Relaxed structures: amorphous Si54Zr25Al21 oxynitride with 51% N

A learned potential made each cell by melting and quenching, and DFT then relaxed it at 0 K.

A cell of the glass, with its volume free (Al8N30O29Si21Zr10), relaxed in r2SCAN+rVV10:
98
Lattice="10.4516 0 0 0 10.4516 0 0 0 10.4516" pbc="T T T"
O 4.067 8.706 0.192
Al 5.23 10.069 0.227
O 8.521 3.676 0.285
O 4.611 3.26 0.529
N 4.396 6.124 0.513
N 6.898 7.843 0.585
N 10.044 1.604 0.817
N 0.874 9.583 0.813
Al 6.419 6.072 0.918
Si 1.034 7.899 0.902
Al 9.366 5.44 0.983
N 8.52 9.666 0.97
O 10.245 6.962 1.248
O 2.161 4.086 1.326
Al 3.824 4.544 1.329
Si 3.871 7.535 1.32
Si 9.993 10.426 1.384
Si 9.059 2.77 1.579
Si 7.177 8.948 1.912
N 6.074 10.315 1.865
N 2.309 7.618 2.047
N 10.063 4.036 2.24
N 7.794 5.59 2.151
O 7.704 2.193 2.26
Si 1.305 3.612 2.602
O 4.97 7.698 2.558
Si 6.503 1.197 2.901
O 4.745 5.078 2.936
O 1.447 2.044 3.029
N 9.916 0.095 3.053
N 7.724 8.48 3.497
N 5.259 2.149 3.579
Si 4.712 6.56 3.698
Si 1.931 7.744 3.739
O 1.982 4.471 3.797
Zr 8.965 5.285 3.823
Si 8.639 9.929 3.89
N 7.389 0.546 4.276
N 0.508 6.861 4.267
O 3.246 6.89 4.306
Zr 1.032 0.664 4.391
Zr 5.674 3.911 4.527
N 1.861 9.155 4.702
O 7.683 4.018 5.004
O 10.214 3.984 4.961
N 5.824 6.67 4.969
Si 7.226 7.671 5.015
Al 4.385 1.464 5.081
O 9.489 9.451 5.23
Si 10.071 7.835 5.342
O 2.708 1.325 5.502
O 4.024 4.893 5.543
N 8.653 6.823 5.516
Zr 1.656 5.169 5.592
O 5.105 0.057 5.729
Si 6.699 0.036 5.763
O 5.077 2.759 6.126
N 0.07 1.415 6.238
N 7.028 8.859 6.278
Zr 9.146 3.23 6.391
Al 4.461 6.504 6.384
Al 2.042 8.563 6.532
O 2.219 3.61 6.759
N 7.631 0.889 6.9
N 2.661 6.836 6.882
N 0.159 8.213 6.944
Al 4.013 3.82 7.097
N 10.37 4.999 7.231
Zr 9.653 10.248 7.336
Zr 1.915 1.652 7.373
O 2.497 9.909 7.613
O 4.81 7.964 7.699
Zr 9.287 6.77 7.808
Si 6.362 8.401 7.802
N 4.89 5.295 7.877
O 7.608 4.201 7.958
N 7.197 6.932 8.193
O 3.647 2.646 8.429
Si 6.465 5.426 8.394
Si 7.172 0.983 8.523
N 0.602 0.55 8.825
Si 0.562 4.688 8.778
N 8.629 1.916 8.901
Zr 3.335 6.594 8.912
O 9.076 8.644 8.944
O 0.575 3.073 9.052
O 2.059 5.144 9.13
N 6.652 9.757 9.082
N 6.207 2.158 9.308
Si 7.504 3.32 9.466
Si 10.173 1.773 9.602
O 9.869 5.538 9.645
Zr 2.286 9.899 9.711
Si 4.511 2.228 9.77
O 1.83 7.734 9.862
O 6.646 4.888 9.96
N 3.888 0.708 10.119
Si 7.921 8.851 10.074

A cell of the glass, with its volume free (Al8N30O29Si21Zr10), relaxed in r2SCAN+rVV10:
98
Lattice="10.6774 0 0 0 10.6774 0 0 0 10.6774" pbc="T T T"
O 4.533 4.208 0.076
N 5.318 9.492 0.12
N 7.325 0.905 0.212
Al 0.651 3.316 0.174
N 0.827 1.444 0.4
Si 10.354 9.324 0.404
Zr 3.224 0.751 1.001
O 8.01 5.568 0.955
Si 8.064 7.277 1
Si 8.528 3.93 1.193
N 9.483 8.067 1.181
N 10.226 4.211 1.326
Zr 2.444 7.797 1.384
N 5.027 1.884 1.466
Si 4.347 3.417 1.481
O 2.733 2.984 1.579
N 6.525 7.507 1.603
Si 6.668 1.422 1.737
O 10.305 10.22 1.841
O 3.438 9.618 1.895
Si 0.386 0.958 1.972
O 1.037 6.558 2.061
N 7.843 2.73 2.278
O 4.109 7.17 2.279
Zr 5.365 9.031 2.404
O 4.848 4.379 2.648
Si 0.253 5.195 2.618
N 1.857 0.842 2.833
N 6.505 0.125 2.854
O 10.339 2.028 2.952
Zr 10.27 8.021 3.126
Al 2.061 2.679 3.288
N 9.647 6.05 3.382
O 1.45 8.845 3.456
N 1.351 4.353 3.566
Zr 5.245 6.052 3.591
Si 8.906 2.394 3.661
Si 1.935 10.311 4.066
O 7.086 5.561 4.313
O 5.703 8.026 4.256
Si 6.79 0.635 4.442
O 9.173 9.004 4.376
N 8.495 1.05 4.589
O 9.017 3.727 4.577
Si 8.662 5.342 4.56
N 3.014 2.843 4.838
Si 2.41 4.476 4.934
N 3.422 10.335 4.855
N 3.482 5.875 4.961
O 0.835 0.16 5.217
Al 4.048 1.449 5.346
N 5.849 1.727 5.278
Si 8.793 10.212 5.381
N 7.051 10.054 5.669
Al 6.152 8.5 5.857
O 9.163 6.034 5.951
O 1.534 4.545 6.321
Si 3.859 6.614 6.416
O 4.361 8.312 6.51
Si 3.387 9.79 6.499
O 5.297 5.858 6.775
N 9.648 10.048 6.843
Si 0.64 10.515 6.836
N 4.185 0.52 7.118
O 7.08 7.657 7.123
Zr 6.367 0.932 7.173
N 1.885 9.337 7.245
Si 9.442 5.947 7.531
O 2.901 6.509 7.73
Zr 1.277 3.312 7.796
O 10.138 4.465 7.839
Si 6.467 6.307 7.813
N 0.784 1.205 7.918
O 7.807 2.234 8.201
O 3.357 3.258 8.157
N 7.879 5.367 8.213
N 10.204 7.266 8.267
Zr 8.699 9.026 8.39
N 6.913 9.999 8.505
Al 3.861 1.588 8.582
Al 8.81 3.624 8.646
Zr 1.449 7.849 8.793
N 5.589 1.546 9.19
Zr 3.563 5.14 9.347
N 5.616 6.281 9.353
Si 0.058 1.027 9.513
O 10.126 2.644 9.507
Si 7.069 2.154 9.749
O 1.613 4.226 9.686
N 9.816 10.252 9.718
O 2.997 0.758 9.787
Si 6.193 10.599 9.922
Al 7.186 5.419 9.992
O 7.729 7.531 10.029
N 7.733 3.631 10.313
O 2.749 6.744 10.274
Al 5.921 7.814 10.455
N 1.233 8.832 10.635

A cell of the glass, with its volume free (Al9N31O29Si22Zr9), relaxed in r2SCAN+rVV10:
100
Lattice="10.6255 0 0 0 10.6255 0 0 0 10.6255" pbc="T T T"
N 1.779 4.202 0.001
N 0.007 1.882 0.061
Al 9.32 3.12 0.285
N 9.08 4.948 0.281
Si 4.897 6.475 0.453
Al 8.853 8.625 0.632
Si 4.493 9.438 0.596
N 5.161 2.792 0.724
O 5.358 8.023 0.669
O 7.793 2.408 0.793
Zr 1.325 8.338 0.965
N 6.041 5.397 1.104
N 3.497 5.837 1.096
O 10.19 9.652 1.121
Si 1.944 5.2 1.459
Zr 6.283 1.292 1.646
Si 9.654 5.925 1.616
N 0.687 6.329 1.574
Al 0.164 0.642 1.73
O 1.743 10.439 1.702
N 8.6 7.257 1.924
N 4.523 10.228 2.199
Zr 4.594 4.35 2.369
N 2.651 8.281 2.645
O 7.313 10.281 2.744
Si 2.866 9.987 2.772
O 1.247 1.966 2.885
N 2.4 4.401 2.939
O 9.547 4.777 2.869
N 9.826 0.682 3.379
O 6.562 2.151 3.379
O 4.014 2.544 3.359
Si 8.031 7.509 3.489
Si 2.433 2.825 3.551
N 6.373 7.756 3.808
Zr 5.677 9.606 3.94
Si 8.517 10.434 3.93
O 4.226 6.109 4.037
Si 3.123 7.398 3.97
O 6.009 4.542 4.196
N 8.923 8.75 4.253
N 2.509 10.575 4.301
Si 9.12 4.802 4.425
O 8.175 6.159 4.552
Zr 0.791 0.934 4.706
Si 6.71 3.128 4.651
O 1.939 6.643 4.73
Al 5.896 6.264 4.795
O 8.274 3.498 4.865
O 3.983 8.429 4.965
N 7.674 0.293 5.391
N 1.996 2.819 5.359
Zr 2.749 4.939 5.379
O 10.296 4.78 5.554
Si 9.591 8.499 5.769
O 10.586 9.846 5.869
Al 3.187 10.044 5.924
N 5.085 10.298 5.942
O 10.521 7.241 5.983
N 6.018 2.471 6.074
Si 6.305 0.784 6.351
O 5.823 6.918 6.53
O 4.465 4.682 6.554
Si 0.214 5.819 6.699
N 1.87 0.496 6.845
Al 5.06 8.562 6.76
O 8.624 8.765 7.047
Si 2.172 2.176 7.063
N 1.803 5.388 7.13
Al 8.399 10.509 7.14
Si 5.007 3.294 7.187
O 3.417 8.82 7.368
Si 0.496 10.304 7.426
N 3.713 2.358 7.717
N 9.847 0.749 7.824
N 6.836 0.42 7.97
N 10.03 6.059 8.201
Al 6.174 6.706 8.295
N 0.732 8.941 8.337
N 1.104 2.684 8.378
O 5.98 8.519 8.41
Si 10.118 2.152 8.689
O 5.709 3.42 8.7
Al 2.509 8.607 8.847
O 7.43 5.643 8.906
N 8.978 3.367 8.963
Si 0.161 7.446 8.96
Zr 2.668 5.342 9.052
Si 9.015 5.091 9.158
Si 6.576 9.897 9.214
O 4.769 6.209 9.355
N 1.743 6.998 9.536
Zr 4.509 1.765 9.639
Si 1.487 2.623 10.122
O 7.819 9.435 10.113
O 2.719 1.601 10.332
O 9.898 7.636 10.267
N 5.463 10.605 10.335
Zr 6.707 4.035 10.464
N 3.042 9.118 10.472

A cell of the glass, with its volume free (Al8N30O29Si21Zr10), relaxed in r2SCAN+rVV10:
98
Lattice="10.5435 0 0 0 10.5435 0 0 0 10.5435" pbc="T T T"
O 7.437 0.479 0.049
N 2.37 1.675 0.133
Si 8.016 1.946 0.101
N 9.748 1.96 0.117
Zr 6.565 9.276 0.189
Al 10.053 5.711 0.293
N 5.109 2.849 0.599
O 1.064 4.743 0.569
Al 4.089 1.328 0.732
O 8.452 5.573 0.756
Al 4.419 6.268 0.778
N 0.313 9.295 0.835
Zr 0.671 0.931 1.027
O 3.082 9.343 1.259
O 7.532 2.755 1.503
N 5.805 5.321 1.519
N 7.238 8.065 1.676
Si 5.997 3.686 1.767
Al 7.336 6.23 1.866
N 3.165 6.827 2.066
N 10.534 6.686 2.239
Zr 1.85 5.282 2.283
Si 0.129 8.446 2.341
O 4.203 1.079 2.536
N 6.859 0.062 2.624
Si 3.019 8.427 2.601
O 0.443 1.728 2.846
Si 7.682 9.086 2.926
Al 7.398 1.829 3.087
O 2.824 3.741 3.103
O 9.328 9.122 3.098
Si 5.274 0.063 3.281
O 10.518 4.339 3.305
O 4.443 9.14 3.317
N 5.996 3.117 3.438
N 1.517 8.818 3.368
Si 9.672 5.805 3.464
N 7.971 5.656 3.605
Si 10.314 2.774 3.892
Zr 4.009 2.643 4.151
N 8.661 2.435 4.265
O 7.028 8.554 4.349
O 4.296 7.052 4.796
N 5.441 0.539 4.863
Zr 7.171 4.168 4.987
N 9.933 6.491 4.974
Al 1.391 9.476 5.068
O 0.474 2.706 5.353
O 2.082 5.922 5.534
Zr 7.93 7.144 5.486
Zr 4.833 8.863 5.465
O 4.168 4.414 5.663
Si 3.711 5.981 5.837
N 3.034 9.669 5.77
N 0.092 10.484 5.941
N 3.222 1.985 5.968
O 6.514 5.781 5.993
Si 0.67 6.562 5.995
Zr 9.249 1.481 6.289
Si 6.042 0.953 6.42
O 0.972 8.131 6.399
N 6.028 2.656 6.662
Si 3.294 0.436 6.785
Al 1.386 2.236 6.85
O 6.318 8.242 6.842
N 8.892 8.471 6.783
N 7.52 0.292 6.924
N 8.358 3.989 6.871
Si 10.362 9.207 7.049
Al 4.157 3.244 7.075
O 4.88 0.102 7.279
O 4.077 6.503 7.343
O 0.183 5.809 7.352
Si 7.566 9.228 7.465
N 10.322 2.046 7.844
Si 7.022 3.454 7.898
Si 9.223 5.168 7.865
N 2.222 0.79 8.001
N 2.17 3.512 8.063
O 8.037 6.265 8.112
Zr 5.947 6.605 8.318
N 5.832 4.513 8.615
O 0.037 9.34 8.65
O 4.241 2.517 8.83
Si 2.593 2.037 9.035
O 7.307 8.728 8.995
Si 9.663 2.827 9.149
N 7.878 2.722 9.159
N 10.004 4.509 9.248
Zr 1.726 5.167 9.157
O 2.384 8.667 9.478
Si 4.739 3.859 9.808
O 0.454 6.969 9.88
Si 0.766 8.584 9.893
N 3.587 5.073 10.13
N 4.928 7.746 10.185
Si 3.725 8.97 10.336
O 4.665 10.381 10.348

A cell of the glass, with its volume free (Al8N30O29Si21Zr10), relaxed in r2SCAN+rVV10:
98
Lattice="10.5545 0 0 0 10.5545 0 0 0 10.5545" pbc="T T T"
N 9.498 2.951 0.024
N 7.705 6.857 0.006
O 4.525 2.1 0.234
N 6.701 3.175 0.175
N 1.898 8.791 0.257
N 9.909 10.542 0.268
O 1.35 1.664 0.426
N 6.564 0.37 0.467
O 4.544 8.484 0.606
Si 0.295 9.074 0.597
O 1.25 5.094 0.865
Si 8.149 3.213 1.026
Al 1.6 3.359 1.088
N 5.321 6.107 1.404
Si 3.09 8.942 1.365
Al 5.47 9.897 1.491
Zr 8.23 10.544 1.544
N 9.429 5.989 1.623
Zr 5.233 3.771 1.651
N 3.673 10.488 1.841
O 6.868 8.833 2.04
Si 0.209 5.178 2.123
Zr 7.416 6.556 2.091
N 8.39 1.955 2.249
O 3.054 2.716 2.193
N 0.135 8.522 2.207
N 7.392 4.341 2.259
Si 2.854 1.122 2.734
N 3.019 7.772 2.681
N 0.594 3.609 2.775
Si 4.38 6.593 2.861
O 1.337 0.86 3.119
O 3.736 5.091 3.106
Si 1.352 7.696 3.222
O 1.086 6.041 3.288
N 5.841 2.603 3.423
Si 7.508 3.008 3.359
Al 2.139 4.476 3.615
Si 9.771 8.828 3.639
O 5.977 10.398 3.572
O 9.219 10.384 3.572
Zr 10.194 1.798 3.806
O 8.375 7.962 3.756
N 5.712 7.054 3.859
Al 6.673 8.722 3.96
O 3.674 1.184 4.239
Si 5.434 1.215 4.265
N 8.562 2.988 4.646
N 0.539 8.363 4.588
O 7.89 5.536 5.278
N 2.177 4.34 5.367
O 2.666 6.995 5.73
N 0.271 1.67 5.805
O 6.642 8.658 5.789
Si 8.374 4.061 5.909
Zr 6.297 6.533 5.889
Si 3.639 0.955 5.985
N 5.387 1.131 5.958
O 4.663 5.299 6.297
Si 2.979 5.527 6.321
Zr 1.494 8.559 6.408
N 2.9 10.127 6.447
Zr 1.232 3.259 6.725
O 3.244 2.305 6.832
O 7.046 3.704 6.798
O 8.427 0.789 7.017
N 9.688 4.269 6.989
Si 10.036 0.961 7.168
Zr 5.33 3.009 7.268
Zr 6.73 10.193 7.328
O 10.371 7.454 7.384
O 0.007 9.977 7.517
Al 9.412 5.997 7.621
O 7.632 6.452 7.74
N 2.27 5.116 7.864
O 5.008 9.543 8.071
Si 3.403 9.692 8.083
N 2.49 8.272 8.243
Al 9.616 8.775 8.429
N 0.015 1.962 8.521
N 7.8 8.918 8.546
O 6.036 1.543 8.562
O 4.703 4.07 8.8
Al 9.744 3.708 8.889
O 3.037 0.375 9.056
Si 7.166 7.423 9.055
Si 3.266 4.7 9.184
O 5.566 7.141 9.16
N 9.955 5.484 9.311
Zr 1.553 6.977 9.383
O 2.522 3.431 9.971
N 10.179 7.955 10.044
Al 2.956 1.665 10.116
N 3.335 6.082 10.147
Si 10.414 1.514 10.21
Si 6.024 1.729 10.191
Si 9.36 6.486 10.541
Si 4.734 6.888 10.534

A cell of the glass, with its volume free (Al8N30O29Si21Zr10), relaxed in r2SCAN+rVV10:
98
Lattice="10.786 0 0 0 10.786 0 0 0 10.786" pbc="T T T"
O 2.685 9.354 0.017
Si 2.176 7.78 0.074
Si 8.844 9.442 0.181
O 0.436 1.558 0.304
O 5.433 4.827 0.286
Si 3.871 5.292 0.463
O 7.714 3.85 0.595
N 3.664 0.815 0.749
O 8.988 0.122 0.883
O 9.512 8.394 1.33
Si 10.397 0.709 1.459
Al 0.031 4.364 1.589
O 5.95 2.262 1.715
Al 7.731 5.142 1.776
O 7.29 6.799 1.843
N 1.725 7.805 1.786
N 0.645 10.171 1.789
Si 4.496 1.542 2.078
N 3.498 5.667 2.099
O 9.464 5.188 2.232
Si 0.18 8.569 2.233
Zr 2.867 9.961 2.241
O 10.075 1.763 2.645
Si 2.902 7.093 2.87
O 4.694 0.175 2.992
O 6.983 9.4 2.96
O 6.597 4.603 3.117
Si 5.913 3.127 3.157
N 0.832 3.967 3.207
Zr 8.166 7.913 3.162
N 4.18 2.757 3.305
N 3.927 8.448 3.401
O 2.235 0.538 3.569
Zr 2.917 4.511 3.746
N 10.429 7.937 3.733
Si 10.631 2.718 3.836
Al 5.508 9.541 3.811
Zr 10.29 5.674 4.267
N 2.283 6.473 4.324
N 6.595 2.272 4.404
O 8.339 6.137 4.37
O 9.376 3.492 4.512
Al 6.599 5.576 4.788
Si 1.586 0.656 5.045
O 0.52 1.89 5.041
N 4.666 5.074 5.04
O 8.577 8.811 5.334
Zr 4.917 1.439 5.36
N 6.166 7.424 5.359
N 5.743 10.407 5.44
Zr 4.022 7.204 5.455
Al 10.396 8.829 5.504
N 1.042 9.977 5.655
Zr 7.954 2.652 5.765
O 8.434 0.683 6.01
O 2.455 4.256 6.018
N 2.833 1.075 6.177
O 7.008 4.484 6.181
N 10.504 5.314 6.306
Si 7.438 8.156 6.339
Si 4.034 4.458 6.486
Si 7.027 0.022 6.578
N 6.382 1.527 7.107
Al 1.065 4.342 7.116
N 8.137 6.84 7.129
N 3.399 8.122 7.215
Zr 2.488 9.889 7.17
N 4.342 2.99 7.311
Si 9.755 6.492 7.312
N 10.584 8.02 7.255
Si 2.889 2.02 7.646
O 4.382 5.657 7.562
N 7.133 9.414 7.565
Zr 6.634 5.769 7.916
Si 5.832 2.632 8.24
N 1.508 2.81 8.205
O 1.488 5.359 8.54
Al 4.072 7.112 8.651
O 1.134 9.952 8.691
N 3.306 0.799 8.821
N 6.767 3.943 8.821
Si 0.061 8.679 8.782
O 9.726 5.939 8.877
N 5.842 7.416 8.912
Si 6.438 8.972 9.118
Si 0.357 5.938 9.648
O 9.714 9.473 9.613
O 5.34 10.122 9.6
Al 1.761 3.885 9.693
N 5.59 2.105 9.872
N 0.758 7.579 9.925
Si 4.619 0.729 10.002
Zr 1.809 0.375 10.256
N 3.368 6.7 10.35
Si 6.388 3.597 10.484
O 7.401 9.024 10.466
O 3.165 3.923 10.672
N 0.525 4.721 10.761
